Relaxed crystal structures

MoReB (P4/mbm), relaxed in r2SCAN:
{"group": "P4/mbm", "cell": {"a": 5.511, "c": 4.658}, "sites": [["Mo", "4g", 0.1679, 0.6679, 0], ["Re", "4h", 0.6682, 0.1682, 0.5], ["B", "4e", 0, 0, 0.2692]]}

MoCoBe (Cmcm), relaxed in r2SCAN:
{"group": "Cmcm", "cell": {"a": 4.556, "b": 7.934, "c": 7.47}, "sites": [["Mo", "8f", 0, 0.3315, 0.0628], ["Co", "8g", 0.2508, 0.0823, 0.25], ["Be", "4a", 0, 0, 0], ["Be", "4c", 0, 0.8313, 0.25]]}

MoBeB (Cmcm), relaxed in r2SCAN:
{"group": "Cmcm", "cell": {"a": 3.093, "b": 13.409, "c": 3.008}, "sites": [["Mo", "4c", 0, 0.4073, 0.25], ["Be", "4c", 0, 0.7516, 0.25], ["B", "4c", 0, 0.0358, 0.25]]}
